Relaxed structures from a DFT study of Ru(CO) adsorbed on Ru(0001) precovered with 9.8 CO per nm²

They can include metastable forms and reference structures, such as a clean host or a free molecule. Learned potentials proposed many of the starting structures, and made any amorphous part.

A slab (C11O11Ru65), relaxed in rev-vdW-DF2 with the first 32 atoms held:
87
Lattice="10.8425 0 0 -5.4212 9.3898 0 0 0 22.5" pbc="T T F"
Ru 0 1.565 6
Ru 2.711 1.565 6
Ru 5.421 1.565 6
Ru 8.132 1.565 6
Ru -1.355 3.912 6
Ru 1.355 3.912 6
Ru 4.066 3.912 6
Ru 6.777 3.912 6
Ru -2.711 6.26 6
Ru 0 6.26 6
Ru 2.711 6.26 6
Ru 5.421 6.26 6
Ru -4.066 8.607 6
Ru -1.355 8.607 6
Ru 1.355 8.607 6
Ru 4.066 8.607 6
Ru 1.355 0.783 8.138
Ru 4.066 0.783 8.138
Ru 6.777 0.783 8.138
Ru 9.487 0.783 8.138
Ru 0 3.13 8.138
Ru 2.711 3.13 8.138
Ru 5.421 3.13 8.138
Ru 8.132 3.13 8.138
Ru -1.355 5.477 8.138
Ru 1.355 5.477 8.138
Ru 4.066 5.477 8.138
Ru 6.777 5.477 8.138
Ru -2.711 7.825 8.138
Ru 0 7.825 8.138
Ru 2.711 7.825 8.138
Ru 5.421 7.825 8.138
Ru 5.422 1.567 10.248
Ru 1.358 3.898 10.241
Ru 6.772 3.915 10.236
Ru -2.713 6.258 10.248
Ru 0.014 6.266 10.244
Ru 2.711 6.26 10.234
Ru -1.337 8.597 10.237
Ru 1.357 8.592 10.244
Ru 4.079 8.612 10.241
Ru -0.007 1.569 10.264
Ru 2.727 1.56 10.254
Ru 8.155 1.564 10.267
Ru -1.343 3.893 10.266
Ru 4.065 3.89 10.26
Ru 5.44 6.272 10.26
Ru -4.054 8.595 10.254
Ru 1.327 0.798 12.382
Ru 4.082 0.807 12.416
Ru 6.793 0.761 12.36
Ru 9.5 0.794 12.35
Ru -0.004 3.112 12.35
Ru 2.741 3.1 12.443
Ru 5.428 3.094 12.399
Ru 8.177 3.103 12.412
Ru -1.329 5.473 12.36
Ru 1.37 5.497 12.427
Ru 4.08 5.469 12.352
Ru 6.811 5.489 12.399
Ru -2.724 7.798 12.416
Ru 0.024 7.811 12.383
Ru 2.701 7.802 12.427
Ru 5.462 7.813 12.443
C 1.518 4.002 13.874
C 4.07 8.42 13.874
C -1.425 8.647 13.857
C 3.879 2.199 13.961
C 1.608 6.895 13.97
C -4.032 7.278 13.961
C 4.521 5.214 14.151
C 6.725 0.634 14.271
C 1.177 0.884 14.295
C -1.254 5.594 14.271
C 8.36 2.996 14.445
Ru 6.662 3.978 14.403
O 1.303 3.892 15.032
O -1.343 8.599 15.036
O 4.058 8.661 15.033
O 3.993 2.24 15.137
O 1.534 6.938 15.143
O -4.011 7.158 15.137
O 9.051 2.596 15.32
O 4.902 4.994 15.256
O 6.677 0.558 15.418
O 1.117 0.919 15.44
O -1.213 5.673 15.418

A slab (C11O11Ru65), relaxed in rev-vdW-DF2 with the first 32 atoms held:
87
Lattice="10.8425 0 0 -5.4212 9.3898 0 0 0 22.5" pbc="T T F"
Ru 0 1.565 6
Ru 2.711 1.565 6
Ru 5.421 1.565 6
Ru 8.132 1.565 6
Ru -1.355 3.912 6
Ru 1.355 3.912 6
Ru 4.066 3.912 6
Ru 6.777 3.912 6
Ru -2.711 6.26 6
Ru 0 6.26 6
Ru 2.711 6.26 6
Ru 5.421 6.26 6
Ru -4.066 8.607 6
Ru -1.355 8.607 6
Ru 1.355 8.607 6
Ru 4.066 8.607 6
Ru 1.355 0.783 8.138
Ru 4.066 0.783 8.138
Ru 6.777 0.783 8.138
Ru 9.487 0.783 8.138
Ru 0 3.13 8.138
Ru 2.711 3.13 8.138
Ru 5.421 3.13 8.138
Ru 8.132 3.13 8.138
Ru -1.355 5.477 8.138
Ru 1.355 5.477 8.138
Ru 4.066 5.477 8.138
Ru 6.777 5.477 8.138
Ru -2.711 7.825 8.138
Ru 0 7.825 8.138
Ru 2.711 7.825 8.138
Ru 5.421 7.825 8.138
Ru 0.01 1.566 10.247
Ru 2.721 1.558 10.246
Ru -1.335 3.919 10.237
Ru 1.368 3.891 10.248
Ru 4.067 3.923 10.213
Ru 0.017 6.259 10.224
Ru -4.07 8.592 10.232
Ru 1.364 8.614 10.236
Ru 4.062 8.609 10.234
Ru 5.423 1.549 10.271
Ru 8.142 1.549 10.258
Ru 6.775 3.903 10.265
Ru -2.696 6.251 10.273
Ru 2.717 6.258 10.263
Ru 5.43 6.25 10.276
Ru -1.345 8.606 10.278
Ru 4.07 0.816 12.328
Ru 5.368 3.083 12.334
Ru 8.196 3.053 12.331
Ru 1.395 0.759 12.388
Ru 9.512 0.751 12.391
Ru 6.779 0.854 12.419
Ru -0.013 3.103 12.392
Ru 2.777 3.14 12.418
Ru -1.371 5.437 12.384
Ru 1.312 5.457 12.382
Ru 4.068 5.465 12.37
Ru -2.687 7.848 12.377
Ru -0.026 7.823 12.432
Ru 2.729 7.79 12.423
Ru 5.47 7.788 12.363
Ru 6.812 5.502 12.503
C 1.346 8.591 13.83
C -2.538 4.928 13.942
C 3.5 6.753 13.964
C 6.406 6.892 13.977
C -1.385 7.93 13.978
C 0.823 5.648 14.226
C 9.505 0.406 14.267
C 1.691 0.636 14.267
C -0.107 2.996 14.295
C 3.039 3.379 14.286
Ru 6.748 3.36 14.298
O 1.37 8.684 15.013
O 3.59 6.6 15.125
O 6.434 7.031 15.146
O -1.442 7.989 15.149
O -2.557 4.806 15.161
O 9.508 0.226 15.405
O 1.852 0.579 15.406
O -0.163 2.95 15.443
O 3.162 3.507 15.428
O 0.633 5.765 15.357
C 6.26 2.132 15.696
O 5.882 1.473 16.556

A slab (C11O11Ru65), relaxed in rev-vdW-DF2 with the first 32 atoms held:
87
Lattice="10.8425 0 0 -5.4212 9.3898 0 0 0 22.5" pbc="T T F"
Ru 0 1.565 6
Ru 2.711 1.565 6
Ru 5.421 1.565 6
Ru 8.132 1.565 6
Ru -1.355 3.912 6
Ru 1.355 3.912 6
Ru 4.066 3.912 6
Ru 6.777 3.912 6
Ru -2.711 6.26 6
Ru 0 6.26 6
Ru 2.711 6.26 6
Ru 5.421 6.26 6
Ru -4.066 8.607 6
Ru -1.355 8.607 6
Ru 1.355 8.607 6
Ru 4.066 8.607 6
Ru 1.355 0.783 8.138
Ru 4.066 0.783 8.138
Ru 6.777 0.783 8.138
Ru 9.487 0.783 8.138
Ru 0 3.13 8.138
Ru 2.711 3.13 8.138
Ru 5.421 3.13 8.138
Ru 8.132 3.13 8.138
Ru -1.355 5.477 8.138
Ru 1.355 5.477 8.138
Ru 4.066 5.477 8.138
Ru 6.777 5.477 8.138
Ru -2.711 7.825 8.138
Ru 0 7.825 8.138
Ru 2.711 7.825 8.138
Ru 5.421 7.825 8.138
Ru 0.018 1.563 10.249
Ru 2.7 1.563 10.25
Ru 5.423 1.571 10.245
Ru 8.139 1.57 10.247
Ru -1.333 3.92 10.224
Ru 4.057 3.921 10.221
Ru 2.73 6.279 10.249
Ru -4.059 8.617 10.227
Ru -1.345 8.597 10.25
Ru 1.363 8.602 10.246
Ru 4.064 8.597 10.25
Ru 1.36 3.911 10.253
Ru 6.781 3.887 10.263
Ru -2.726 6.247 10.277
Ru 5.447 6.247 10.277
Ru -0.009 6.275 10.254
Ru 0.005 7.833 12.336
Ru 2.712 7.835 12.335
Ru 1.356 0.811 12.373
Ru 4.06 0.786 12.374
Ru 9.496 0.787 12.373
Ru 0.004 3.128 12.434
Ru 2.709 3.123 12.435
Ru 5.318 3.088 12.357
Ru 8.233 3.09 12.356
Ru -1.334 5.523 12.438
Ru 1.361 5.543 12.375
Ru 4.054 5.519 12.431
Ru -2.696 7.815 12.422
Ru 5.411 7.813 12.417
Ru 6.775 0.778 12.461
Ru 6.779 5.438 12.47
C -1.116 4.104 13.919
C 3.875 4.088 13.907
C -1.508 7.025 13.929
C 4.232 7.026 13.926
C -4.056 8.51 13.862
C 1.368 2.6 13.956
Ru 6.792 3.392 14.191
C 6.781 0.47 14.337
C 3.929 0.863 14.281
C 9.631 0.865 14.281
C 1.369 5.758 14.282
C 6.791 5.364 14.534
O -4.064 8.685 15.031
O 1.362 2.509 15.13
O -1.264 4.016 15.095
O 4.017 4.003 15.086
O 4.033 7.145 15.082
O -1.3 7.153 15.082
O 3.854 0.913 15.427
O 9.709 0.915 15.426
O 1.373 5.862 15.425
O 6.782 0.183 15.461
O 6.793 5.947 15.555

A slab (C11O11Ru65), relaxed in rev-vdW-DF2 with the first 32 atoms held:
87
Lattice="10.8425 0 0 -5.4212 9.3898 0 0 0 22.5" pbc="T T F"
Ru 0 1.565 6
Ru 2.711 1.565 6
Ru 5.421 1.565 6
Ru 8.132 1.565 6
Ru -1.355 3.912 6
Ru 1.355 3.912 6
Ru 4.066 3.912 6
Ru 6.777 3.912 6
Ru -2.711 6.26 6
Ru 0 6.26 6
Ru 2.711 6.26 6
Ru 5.421 6.26 6
Ru -4.066 8.607 6
Ru -1.355 8.607 6
Ru 1.355 8.607 6
Ru 4.066 8.607 6
Ru 1.355 0.783 8.138
Ru 4.066 0.783 8.138
Ru 6.777 0.783 8.138
Ru 9.487 0.783 8.138
Ru 0 3.13 8.138
Ru 2.711 3.13 8.138
Ru 5.421 3.13 8.138
Ru 8.132 3.13 8.138
Ru -1.355 5.477 8.138
Ru 1.355 5.477 8.138
Ru 4.066 5.477 8.138
Ru 6.777 5.477 8.138
Ru -2.711 7.825 8.138
Ru 0 7.825 8.138
Ru 2.711 7.825 8.138
Ru 5.421 7.825 8.138
Ru 0.017 1.564 10.248
Ru 2.7 1.563 10.249
Ru 5.422 1.571 10.244
Ru 8.139 1.57 10.247
Ru -1.334 3.92 10.223
Ru 4.056 3.921 10.222
Ru 2.729 6.279 10.249
Ru -4.06 8.617 10.227
Ru 1.363 8.602 10.247
Ru 1.359 3.911 10.253
Ru 6.78 3.887 10.263
Ru -2.726 6.247 10.278
Ru 5.446 6.247 10.277
Ru -0.009 6.275 10.254
Ru -1.345 8.597 10.25
Ru 4.064 8.597 10.25
Ru 0.004 7.833 12.335
Ru 2.711 7.835 12.335
Ru 1.356 0.811 12.373
Ru 4.059 0.786 12.374
Ru 9.495 0.788 12.373
Ru 0.003 3.128 12.434
Ru 2.708 3.123 12.435
Ru 5.317 3.088 12.356
Ru 8.232 3.091 12.354
Ru -1.336 5.523 12.439
Ru 1.359 5.543 12.374
Ru 4.053 5.519 12.432
Ru -2.698 7.816 12.422
Ru 5.41 7.813 12.418
Ru 6.774 0.779 12.461
Ru 6.777 5.438 12.469
C -1.133 4.097 13.916
C 3.868 4.092 13.91
C -1.517 7.016 13.931
C 4.226 7.03 13.925
C -4.059 8.514 13.862
C 1.363 2.608 13.957
Ru 6.786 3.392 14.191
C 6.777 0.491 14.339
C 3.923 0.865 14.281
C 9.63 0.868 14.28
C 1.358 5.759 14.281
C 6.779 5.363 14.536
O -4.067 8.69 15.03
O 1.358 2.517 15.13
O -1.283 4.007 15.092
O 4.009 4.005 15.088
O -1.313 7.148 15.085
O 4.023 7.15 15.08
O 3.846 0.916 15.426
O 9.707 0.921 15.426
O 1.357 5.865 15.425
O 6.777 0.214 15.467
O 6.774 5.949 15.555

A slab (C11O11Ru65), relaxed in rev-vdW-DF2 with the first 32 atoms held:
87
Lattice="10.8425 0 0 -5.4212 9.3898 0 0 0 22.5" pbc="T T F"
Ru 0 1.565 6
Ru 2.711 1.565 6
Ru 5.421 1.565 6
Ru 8.132 1.565 6
Ru -1.355 3.912 6
Ru 1.355 3.912 6
Ru 4.066 3.912 6
Ru 6.777 3.912 6
Ru -2.711 6.26 6
Ru 0 6.26 6
Ru 2.711 6.26 6
Ru 5.421 6.26 6
Ru -4.066 8.607 6
Ru -1.355 8.607 6
Ru 1.355 8.607 6
Ru 4.066 8.607 6
Ru 1.355 0.783 8.138
Ru 4.066 0.783 8.138
Ru 6.777 0.783 8.138
Ru 9.487 0.783 8.138
Ru 0 3.13 8.138
Ru 2.711 3.13 8.138
Ru 5.421 3.13 8.138
Ru 8.132 3.13 8.138
Ru -1.355 5.477 8.138
Ru 1.355 5.477 8.138
Ru 4.066 5.477 8.138
Ru 6.777 5.477 8.138
Ru -2.711 7.825 8.138
Ru 0 7.825 8.138
Ru 2.711 7.825 8.138
Ru 5.421 7.825 8.138
Ru 5.443 1.538 10.239
Ru -1.351 3.908 10.23
Ru 4.052 3.918 10.244
Ru 6.783 3.917 10.221
Ru -2.685 6.268 10.237
Ru 0.007 6.266 10.243
Ru -4.06 8.616 10.234
Ru -1.343 8.604 10.238
Ru 1.356 8.603 10.239
Ru 4.071 8.594 10.249
Ru 0.011 1.575 10.265
Ru 2.695 1.564 10.271
Ru 8.126 1.576 10.263
Ru 1.361 3.898 10.27
Ru 2.733 6.271 10.266
Ru 5.432 6.276 10.265
Ru 5.404 3.122 12.264
Ru 6.778 5.487 12.289
Ru 1.352 0.819 12.443
Ru 4.072 0.792 12.357
Ru 9.488 0.767 12.369
Ru 0.005 3.133 12.449
Ru 2.7 3.14 12.374
Ru 8.076 3.167 12.446
Ru -1.346 5.522 12.411
Ru 1.352 5.478 12.367
Ru -2.693 7.81 12.426
Ru -0.006 7.826 12.377
Ru 2.746 7.818 12.442
Ru 5.421 7.832 12.376
Ru 6.78 0.834 12.476
Ru 4.145 5.528 12.523
C -1.378 3.893 13.874
C -3.982 8.571 13.865
C 1.334 8.611 13.87
C 0.956 2.121 14.013
C 6.94 2.205 13.975
C 4.285 4.032 13.97
C -1.642 6.905 13.97
C 3.771 6.935 14.009
C 9.41 0.628 14.286
C 4.043 0.745 14.276
C 1.218 5.435 14.283
Ru 6.156 4.251 14.414
O 3.328 3.485 14.537
O -4.148 8.502 15.036
O -1.464 3.945 15.06
O -1.553 6.933 15.142
O 1.245 8.546 15.05
O 1.029 2.169 15.18
O 6.907 2.373 15.197
O 3.889 6.982 15.181
O 9.364 0.557 15.43
O 4.036 0.7 15.423
O 1.143 5.423 15.428
